Relaxed surfaces of HfTi2Mg3N6 (C2/m)

Miller indices refer to the conventional cell with roughly a = 5.3 Å, b = 9.2 Å, c = 5.3 Å, beta = 109.4°. A slab's termination, or an adsorbate's site, needn't be the most stable one. Unless it was free, the lattice is the bulk crystal's, which may come from another functional.

A (131) slab with CO added as an adsorbate (1 C, 4 Hf, 12 Mg, 24 N, 1 O and 8 Ti atoms), relaxed in r2SCAN with the first 24 atoms held:
50
Lattice="6.8789 0 0 2.7608 8.2385 0 0 0 21.6701" pbc="T T F"
N 4.735 0.573 6.242
Mg 5.487 2.737 6.29
N 3.321 3.445 6.254
N 6.3 4.857 6.335
Mg 4.093 5.474 6.305
N 8.818 6.113 6.332
Mg 9.557 8.195 6.336
Hf 2.77 1.38 6.358
N 7.575 2.097 6.426
N 4.837 7.533 6.423
Ti 1.446 4.192 6.482
Ti 6.975 6.855 6.478
N 2.67 1.332 8.419
Ti 7.48 2.02 8.391
N 8.228 4.07 8.423
N 6.835 6.866 8.419
Ti 4.733 7.506 8.396
N 0.073 0.036 8.522
Mg 4.794 0.695 8.505
Mg 3.428 3.422 8.546
Hf 6.126 4.767 8.471
Mg 2.092 6.166 8.538
N 5.564 2.72 8.553
N 4.158 5.555 8.569
Mg 2.768 1.38 10.648
N 7.53 2.07 10.628
N 6.081 4.81 10.637
Mg 6.861 6.899 10.629
N 4.789 7.485 10.61
Hf 0.051 0.072 10.675
Mg 1.399 4.078 10.66
Ti 4.231 5.54 10.693
N 2.117 6.172 10.724
N 4.843 0.746 10.773
Ti 5.462 2.753 10.83
N 3.528 3.453 10.792
Ti 8.88 6.135 12.64
N 5.512 2.805 12.73
Ti 4.902 0.458 12.829
Mg 6.277 4.87 12.815
N 4.067 5.548 12.791
N 7.008 6.909 12.843
N 9.529 8.185 12.849
Mg 7.53 2.156 12.869
N 1.454 4.267 12.87
Mg 4.823 7.509 12.854
N 2.67 1.311 12.992
Hf 3.461 3.59 12.97
C 3.473 1.423 14.075
O 3.353 2.466 14.827

A (131) slab with CO added as an adsorbate (1 C, 4 Hf, 12 Mg, 24 N, 1 O and 8 Ti atoms), relaxed in r2SCAN with the first 24 atoms held:
50
Lattice="6.8789 0 0 2.7608 8.2385 0 0 0 21.6701" pbc="T T F"
N 4.735 0.573 6.242
Mg 5.487 2.737 6.29
N 3.321 3.445 6.254
N 6.3 4.857 6.335
Mg 4.093 5.474 6.305
N 8.818 6.113 6.332
Mg 9.557 8.195 6.336
Hf 2.77 1.38 6.358
N 7.575 2.097 6.426
N 4.837 7.533 6.423
Ti 1.446 4.192 6.482
Ti 6.975 6.855 6.478
N 2.67 1.332 8.419
Ti 7.48 2.02 8.391
N 8.228 4.07 8.423
N 6.835 6.866 8.419
Ti 4.733 7.506 8.396
N 0.073 0.036 8.522
Mg 4.794 0.695 8.505
Mg 3.428 3.422 8.546
Hf 6.126 4.767 8.471
Mg 2.092 6.166 8.538
N 5.564 2.72 8.553
N 4.158 5.555 8.569
Mg 2.743 1.377 10.604
N 7.499 2.077 10.604
Mg 1.4 4.117 10.642
N 6.139 4.736 10.642
Mg 6.859 6.857 10.648
N 4.781 7.49 10.612
N 4.836 0.726 10.741
Ti 5.613 2.792 10.725
N 3.508 3.473 10.734
N 2.136 6.181 10.744
Hf 2.823 8.235 10.693
Ti 4.161 5.554 10.79
Ti 4.666 0.715 12.651
N 5.482 2.653 12.742
N 4.166 5.448 12.72
Hf 3.443 3.451 12.786
Mg 6.237 4.795 12.827
Ti 8.744 6.1 12.801
N 6.835 0.067 12.889
N 2.891 1.365 12.86
Mg 0.737 2.117 12.872
N 1.434 4.19 12.935
N 7.013 6.914 12.855
Mg 5.006 7.523 13.058
C 2.879 7.52 14.002
O 3.819 7.709 14.809

A (131) slab with CO added as an adsorbate (1 C, 4 Hf, 12 Mg, 24 N, 1 O and 8 Ti atoms), relaxed in r2SCAN with the first 24 atoms held:
50
Lattice="6.8789 0 0 2.7608 8.2385 0 0 0 21.6701" pbc="T T F"
N 4.735 0.573 6.242
Mg 5.487 2.737 6.29
N 3.321 3.445 6.254
N 6.3 4.857 6.335
Mg 4.093 5.474 6.305
N 8.818 6.113 6.332
Mg 9.557 8.195 6.336
Hf 2.77 1.38 6.358
N 7.575 2.097 6.426
N 4.837 7.533 6.423
Ti 1.446 4.192 6.482
Ti 6.975 6.855 6.478
N 2.67 1.332 8.419
Ti 7.48 2.02 8.391
N 8.228 4.07 8.423
N 6.835 6.866 8.419
Ti 4.733 7.506 8.396
N 0.073 0.036 8.522
Mg 4.794 0.695 8.505
Mg 3.428 3.422 8.546
Hf 6.126 4.767 8.471
Mg 2.092 6.166 8.538
N 5.564 2.72 8.553
N 4.158 5.555 8.569
Mg 2.753 1.392 10.609
N 7.505 2.079 10.626
Mg 6.856 6.854 10.632
N 4.784 7.502 10.597
N 4.84 0.748 10.717
Ti 5.629 2.79 10.725
Mg 1.405 4.12 10.691
N 6.153 4.724 10.652
Hf 2.831 8.237 10.659
N 3.499 3.496 10.769
Ti 4.104 5.48 10.825
N 2.128 6.174 10.806
Ti 4.709 0.674 12.634
N 4.192 5.48 12.732
N 5.505 2.631 12.769
Mg 6.234 4.884 12.826
N 7.013 6.964 12.804
Mg 4.896 7.538 12.836
N 2.876 1.332 12.883
Mg 0.701 1.988 12.881
Hf 3.549 3.347 12.899
Ti 8.843 6.434 12.907
N 9.548 8.189 12.862
N 8.183 4.09 13.036
C 2.038 4.385 14.144
O 8.714 5.525 14.721

A (131) slab with CO added as an adsorbate (1 C, 4 Hf, 12 Mg, 24 N, 1 O and 8 Ti atoms), relaxed in r2SCAN with the first 24 atoms held:
50
Lattice="6.8789 0 0 2.7608 8.2385 0 0 0 21.6701" pbc="T T F"
N 4.735 0.573 6.242
Mg 5.487 2.737 6.29
N 3.321 3.445 6.254
N 6.3 4.857 6.335
Mg 4.093 5.474 6.305
N 8.818 6.113 6.332
Mg 9.557 8.195 6.336
Hf 2.77 1.38 6.358
N 7.575 2.097 6.426
N 4.837 7.533 6.423
Ti 1.446 4.192 6.482
Ti 6.975 6.855 6.478
N 2.67 1.332 8.419
Ti 7.48 2.02 8.391
N 8.228 4.07 8.423
N 6.835 6.866 8.419
Ti 4.733 7.506 8.396
N 0.073 0.036 8.522
Mg 4.794 0.695 8.505
Mg 3.428 3.422 8.546
Hf 6.126 4.767 8.471
Mg 2.092 6.166 8.538
N 5.564 2.72 8.553
N 4.158 5.555 8.569
N 4.794 7.511 10.54
Mg 2.746 1.394 10.631
N 7.5 2.087 10.623
Mg 6.816 6.903 10.633
Hf 0.11 0.001 10.702
N 4.828 0.771 10.748
N 3.521 3.514 10.748
Mg 1.403 4.112 10.679
N 6.089 4.773 10.651
Ti 4.198 5.447 10.699
Ti 5.572 2.752 10.761
N 2.098 6.193 10.76
Ti 4.759 0.702 12.676
N 5.493 2.649 12.733
N 4.223 5.55 12.706
Ti 8.731 6.275 12.706
Mg 6.332 4.785 12.829
N 6.993 6.927 12.819
N 9.509 8.156 12.842
Mg 0.701 2.049 12.877
Hf 3.386 3.426 12.936
N 1.457 4.218 12.905
N 2.871 1.376 12.958
Mg 4.892 7.603 13.162
C 4.159 5.328 14.059
O 4.506 6.267 14.832

A (131) slab with CO added as an adsorbate (1 C, 4 Hf, 12 Mg, 24 N, 1 O and 8 Ti atoms), relaxed in r2SCAN with the first 24 atoms held:
50
Lattice="6.8789 0 0 2.7608 8.2385 0 0 0 21.6701" pbc="T T F"
N 4.735 0.573 6.242
Mg 5.487 2.737 6.29
N 3.321 3.445 6.254
N 6.3 4.857 6.335
Mg 4.093 5.474 6.305
N 8.818 6.113 6.332
Mg 9.557 8.195 6.336
Hf 2.77 1.38 6.358
N 7.575 2.097 6.426
N 4.837 7.533 6.423
Ti 1.446 4.192 6.482
Ti 6.975 6.855 6.478
N 2.67 1.332 8.419
Ti 7.48 2.02 8.391
N 8.228 4.07 8.423
N 6.835 6.866 8.419
Ti 4.733 7.506 8.396
N 0.073 0.036 8.522
Mg 4.794 0.695 8.505
Mg 3.428 3.422 8.546
Hf 6.126 4.767 8.471
Mg 2.092 6.166 8.538
N 5.564 2.72 8.553
N 4.158 5.555 8.569
Mg 2.759 1.391 10.622
N 7.511 2.079 10.619
Mg 6.85 6.874 10.633
N 4.791 7.491 10.603
Hf 0.073 0.04 10.689
N 3.539 3.479 10.74
Mg 1.398 4.097 10.667
N 6.113 4.764 10.654
N 4.835 0.733 10.753
Ti 5.551 2.793 10.785
Ti 4.204 5.506 10.779
N 2.111 6.172 10.755
Ti 4.754 0.61 12.683
Ti 8.855 6.199 12.687
N 5.5 2.691 12.751
Mg 6.272 4.847 12.833
N 4.109 5.515 12.754
N 7.011 6.927 12.841
N 9.521 8.178 12.834
N 2.86 1.359 12.934
Mg 0.697 2.063 12.867
Hf 3.405 3.427 12.877
N 1.45 4.222 12.936
Mg 4.859 7.563 12.858
C 3.715 3.125 15.306
O 3.875 2.807 16.377

A (131) slab (4 Hf, 12 Mg, 24 N and 8 Ti atoms), relaxed in r2SCAN with the first 24 atoms held:
48
Lattice="6.8789 0 0 2.7608 8.2385 0 0 0 21.6701" pbc="T T F"
N 4.735 0.573 6.242
Mg 5.487 2.737 6.29
N 3.321 3.445 6.254
N 6.3 4.857 6.335
Mg 4.093 5.474 6.305
N 8.818 6.113 6.332
Mg 9.557 8.195 6.336
Hf 2.77 1.38 6.358
N 7.575 2.097 6.426
N 4.837 7.533 6.423
Ti 1.446 4.192 6.482
Ti 6.975 6.855 6.478
N 2.67 1.332 8.419
Ti 7.48 2.02 8.391
N 8.228 4.07 8.423
N 6.835 6.866 8.419
Ti 4.733 7.506 8.396
N 0.073 0.036 8.522
Mg 4.794 0.695 8.505
Mg 3.428 3.422 8.546
Hf 6.126 4.767 8.471
Mg 2.092 6.166 8.538
N 5.564 2.72 8.553
N 4.158 5.555 8.569
Mg 2.765 1.379 10.627
N 7.506 2.083 10.619
N 6.116 4.769 10.65
Mg 6.86 6.875 10.634
N 4.792 7.485 10.603
Hf 0.059 0.045 10.702
Mg 1.4 4.104 10.664
N 4.843 0.725 10.751
Ti 5.585 2.793 10.785
N 3.524 3.464 10.753
Ti 4.214 5.546 10.772
N 2.121 6.17 10.751
Ti 4.75 0.59 12.695
N 5.496 2.727 12.747
N 4.097 5.522 12.75
Ti 8.869 6.168 12.69
Hf 3.427 3.412 12.814
Mg 6.271 4.854 12.835
N 7.009 6.93 12.841
N 9.521 8.197 12.835
N 2.865 1.363 12.921
Mg 0.701 2.072 12.882
N 1.455 4.237 12.924
Mg 4.854 7.576 12.87

A (131) slab (4 Hf, 12 Mg, 24 N and 8 Ti atoms), relaxed in HSE06+D4 with the first 24 atoms held:
48
Lattice="6.8789 0 0 2.7608 8.2385 0 0 0 21.6701" pbc="T T F"
N 4.735 0.573 6.242
Mg 5.487 2.737 6.29
N 3.321 3.445 6.254
N 6.3 4.857 6.335
Mg 4.093 5.474 6.305
N 8.818 6.113 6.332
Mg 9.557 8.195 6.336
Hf 2.77 1.38 6.358
N 7.575 2.097 6.426
N 4.837 7.533 6.423
Ti 1.446 4.192 6.482
Ti 6.975 6.855 6.478
N 2.67 1.332 8.419
Ti 7.48 2.02 8.391
N 8.228 4.07 8.423
N 6.835 6.866 8.419
Ti 4.733 7.506 8.396
N 0.073 0.036 8.522
Mg 4.794 0.695 8.505
Mg 3.428 3.422 8.546
Hf 6.126 4.767 8.471
Mg 2.092 6.166 8.538
N 5.564 2.72 8.553
N 4.158 5.555 8.569
Mg 2.763 1.383 10.593
N 7.497 2.084 10.58
Mg 1.398 4.106 10.633
N 6.103 4.76 10.626
Mg 6.857 6.877 10.598
N 4.789 7.478 10.563
Hf 0.064 0.037 10.671
N 4.845 0.739 10.718
Ti 5.583 2.783 10.745
N 3.532 3.477 10.716
Ti 4.213 5.531 10.739
N 2.123 6.174 10.722
Ti 4.741 0.608 12.634
Ti 8.852 6.188 12.638
N 5.491 2.698 12.691
N 4.107 5.511 12.695
Mg 0.703 2.069 12.819
Hf 3.422 3.424 12.769
Mg 6.277 4.85 12.775
N 7.02 6.934 12.78
Mg 4.863 7.565 12.805
N 9.512 8.175 12.792
N 2.876 1.357 12.858
N 1.459 4.241 12.874

A (131) slab with CO added as an adsorbate (1 C, 4 Hf, 12 Mg, 24 N, 1 O and 8 Ti atoms), relaxed in HSE06+D4 with the first 24 atoms held:
50
Lattice="6.8789 0 0 2.7608 8.2385 0 0 0 21.6701" pbc="T T F"
N 4.735 0.573 6.242
Mg 5.487 2.737 6.29
N 3.321 3.445 6.254
N 6.3 4.857 6.335
Mg 4.093 5.474 6.305
N 8.818 6.113 6.332
Mg 9.557 8.195 6.336
Hf 2.77 1.38 6.358
N 7.575 2.097 6.426
N 4.837 7.533 6.423
Ti 1.446 4.192 6.482
Ti 6.975 6.855 6.478
N 2.67 1.332 8.419
Ti 7.48 2.02 8.391
N 8.228 4.07 8.423
N 6.835 6.866 8.419
Ti 4.733 7.506 8.396
N 0.073 0.036 8.522
Mg 4.794 0.695 8.505
Mg 3.428 3.422 8.546
Hf 6.126 4.767 8.471
Mg 2.092 6.166 8.538
N 5.564 2.72 8.553
N 4.158 5.555 8.569
Hf 0.047 0.075 10.649
Mg 2.769 1.379 10.616
N 7.527 2.07 10.587
Mg 1.404 4.074 10.624
N 6.064 4.809 10.613
Mg 6.859 6.899 10.595
N 4.784 7.474 10.571
N 4.847 0.75 10.745
Ti 4.227 5.542 10.659
N 2.126 6.167 10.693
Ti 5.452 2.754 10.793
N 3.537 3.452 10.756
Ti 8.882 6.128 12.585
N 5.511 2.813 12.674
N 4.051 5.552 12.734
Ti 4.895 0.441 12.774
Mg 7.527 2.169 12.808
N 1.458 4.277 12.814
Mg 6.282 4.872 12.754
N 7.01 6.91 12.784
Mg 4.822 7.503 12.794
N 9.508 8.174 12.805
N 2.668 1.311 12.929
Hf 3.463 3.589 12.918
C 3.472 1.414 14.005
O 3.354 2.444 14.761
